Relaxed structures: Fd-3m TiW(100) [bcc (100)] on Im-3m V(100)

4 cells of TiW(100) on 9 of V(100), with [01-1] along [001]; the film is strained by −0.4% and −0.4% in the plane and +0.5% along its normal. The learned potential PET-MAD placed the film on the substrate, for up to three pairs of terminations. DFT then relaxed up to 6 Å on each side of the interface, with the rest of the substrate held and the rest of the film rigid, and the same atoms of each slab alone.

The interface (32 Ti, 72 V and 32 W atoms), relaxed in r2SCAN+rVV10:
136
Lattice="8.9367 0 0 0 8.9367 0 0 0 38.4" pbc="T T F"
V 1.486 1.482 7.64
V 4.465 1.482 7.64
V 7.444 1.482 7.64
V 1.486 4.461 7.64
V 4.465 4.461 7.64
V 7.444 4.461 7.64
V 1.486 7.44 7.64
V 4.465 7.44 7.64
V 7.444 7.44 7.64
V -0.001 2.973 8.976
V 2.978 2.973 8.976
V 5.957 2.973 8.976
V -0.001 5.952 8.976
V 2.978 5.952 8.976
V 5.957 5.952 8.976
V -0.001 8.931 8.976
V 2.978 8.931 8.976
V 5.957 8.931 8.976
V 1.489 1.487 10.474
V 4.468 1.487 10.474
V 7.446 1.487 10.474
V 1.489 4.466 10.474
V 4.468 4.466 10.474
V 7.446 4.466 10.474
V 1.489 7.445 10.474
V 4.468 7.445 10.474
V 7.446 7.445 10.474
V 0 2.977 12
V 2.979 2.977 12
V 5.958 2.977 12
V 0 5.956 12
V 2.979 5.956 12
V 5.958 5.956 12
V 0 8.935 12
V 2.979 8.935 12
V 5.958 8.935 12
V 1.478 7.432 13.349
V 1.438 4.452 13.444
V 1.541 1.52 13.457
V 4.484 1.501 13.465
V 7.439 1.513 13.497
V 4.488 4.454 13.497
V 7.46 4.484 13.519
V 7.422 7.396 13.452
V 4.496 7.506 13.464
V 8.927 0.05 14.764
V 3.038 5.97 14.753
V 6.055 0.035 14.935
V 3.023 0.052 14.878
V 3.003 3.058 14.909
V 6.065 3.109 14.93
V 8.862 5.929 14.963
V 0.026 2.829 15.105
V 5.777 5.984 15.141
V 1.475 7.511 16.189
V 1.34 4.444 16.4
V 7.405 7.308 16.447
V 2.147 1.62 16.562
V 6.87 1.664 16.622
V 4.571 3.934 16.622
V 7.57 4.584 16.567
V 4.577 8.149 16.588
V 0.013 0.341 17.106
V 3.126 6.06 17.131
V 4.554 1.638 17.727
V 0.149 2.198 18.092
V 5.115 6.133 18.057
V 0.331 6.266 18.051
V 2.55 3.758 18.212
V 2.526 8.515 18.168
V 6.673 8.537 18.205
V 6.621 3.711 18.264
Ti 0.198 4.022 19.519
W 2.434 1.69 19.646
Ti 4.626 3.87 19.595
W 6.978 6.184 19.605
Ti 0.211 8.445 19.571
Ti 4.636 8.435 19.59
W 6.856 1.674 19.662
W 2.487 6.198 19.686
W 0.199 1.72 21.227
W 4.654 1.699 21.232
Ti 2.426 3.914 21.168
Ti 6.915 3.904 21.166
W 0.199 6.183 21.206
W 4.703 6.172 21.188
Ti 2.412 8.43 21.189
Ti 6.923 8.428 21.179
Ti 2.436 1.71 22.793
Ti 6.896 1.706 22.817
W 0.196 3.941 22.784
W 4.675 3.93 22.781
Ti 2.46 6.167 22.757
Ti 6.9 6.163 22.771
W 0.198 8.41 22.793
W 4.673 8.405 22.784
Ti 0.199 1.711 24.395
Ti 4.663 1.693 24.411
W 2.441 3.941 24.386
W 6.908 3.939 24.394
Ti 0.216 6.172 24.369
Ti 4.667 6.161 24.387
W 2.438 8.403 24.385
W 6.911 8.4 24.391
W 2.438 1.701 25.962
W 6.906 1.701 25.962
Ti 0.204 3.935 25.962
Ti 4.672 3.935 25.962
W 2.438 6.169 25.962
W 6.906 6.169 25.962
Ti 0.204 8.403 25.962
Ti 4.672 8.403 25.962
W 0.203 1.699 27.538
W 4.671 1.699 27.538
W 0.203 6.167 27.538
W 4.671 6.167 27.538
Ti 2.438 3.933 27.576
Ti 6.906 3.933 27.576
Ti 2.438 8.402 27.576
Ti 6.906 8.402 27.576
Ti 2.437 1.696 29.169
Ti 6.906 1.696 29.169
W 0.204 3.932 29.151
W 4.673 3.932 29.151
Ti 2.437 6.165 29.169
Ti 6.906 6.165 29.169
W 0.204 8.401 29.151
W 4.673 8.401 29.151
W 2.444 3.93 30.508
W 6.912 3.93 30.508
W 2.444 8.399 30.508
W 6.912 8.399 30.508
Ti 0.197 1.704 30.759
Ti 4.665 1.704 30.759
Ti 0.197 6.173 30.759
Ti 4.665 6.173 30.759

The strained slab of Fd-3m TiW(100) [bcc (100)] alone (32 Ti and 32 W atoms), relaxed in r2SCAN+rVV10:
64
Lattice="8.9367 0 0 0 8.9367 0 0 0 25.6" pbc="T T F"
Ti 0.275 3.973 7.29
Ti 4.745 3.973 7.29
Ti 0.276 8.441 7.29
Ti 4.744 8.44 7.29
W 2.508 1.739 7.539
W 6.976 1.74 7.539
W 2.508 6.208 7.539
W 6.976 6.208 7.539
Ti 2.509 3.974 8.804
Ti 6.977 3.974 8.805
Ti 2.509 8.442 8.805
Ti 6.977 8.442 8.804
W 0.274 1.739 8.862
W 4.743 1.739 8.862
W 0.274 6.207 8.862
W 4.743 6.207 8.863
Ti 2.509 1.74 10.407
Ti 6.977 1.74 10.407
W 0.275 3.974 10.421
W 4.743 3.974 10.422
Ti 2.509 6.208 10.408
Ti 6.977 6.208 10.408
W 0.275 8.442 10.421
W 4.743 8.442 10.422
Ti 0.275 1.74 12.04
Ti 4.744 1.74 12.04
Ti 0.275 6.208 12.04
Ti 4.744 6.208 12.04
W 2.509 3.974 12.05
W 6.978 3.974 12.05
W 2.509 8.443 12.05
W 6.978 8.443 12.05
W 2.509 1.74 13.59
W 6.978 1.74 13.59
Ti 0.275 3.974 13.59
Ti 4.744 3.974 13.59
W 2.509 6.208 13.59
W 6.978 6.208 13.59
Ti 0.275 8.442 13.59
Ti 4.744 8.442 13.59
W 0.274 1.738 15.166
W 4.743 1.738 15.166
Ti 2.51 3.972 15.204
Ti 6.978 3.972 15.204
W 0.274 6.206 15.166
W 4.743 6.206 15.166
Ti 2.51 8.441 15.204
Ti 6.978 8.441 15.204
Ti 2.509 1.735 16.797
Ti 6.977 1.735 16.797
W 0.276 3.971 16.779
W 4.744 3.971 16.779
Ti 2.509 6.204 16.797
Ti 6.977 6.204 16.797
W 0.276 8.44 16.779
W 4.744 8.44 16.779
W 2.516 3.969 18.136
W 6.984 3.969 18.136
W 2.516 8.437 18.136
W 6.984 8.437 18.136
Ti 0.269 1.743 18.387
Ti 4.737 1.743 18.387
Ti 0.269 6.212 18.387
Ti 4.737 6.212 18.387
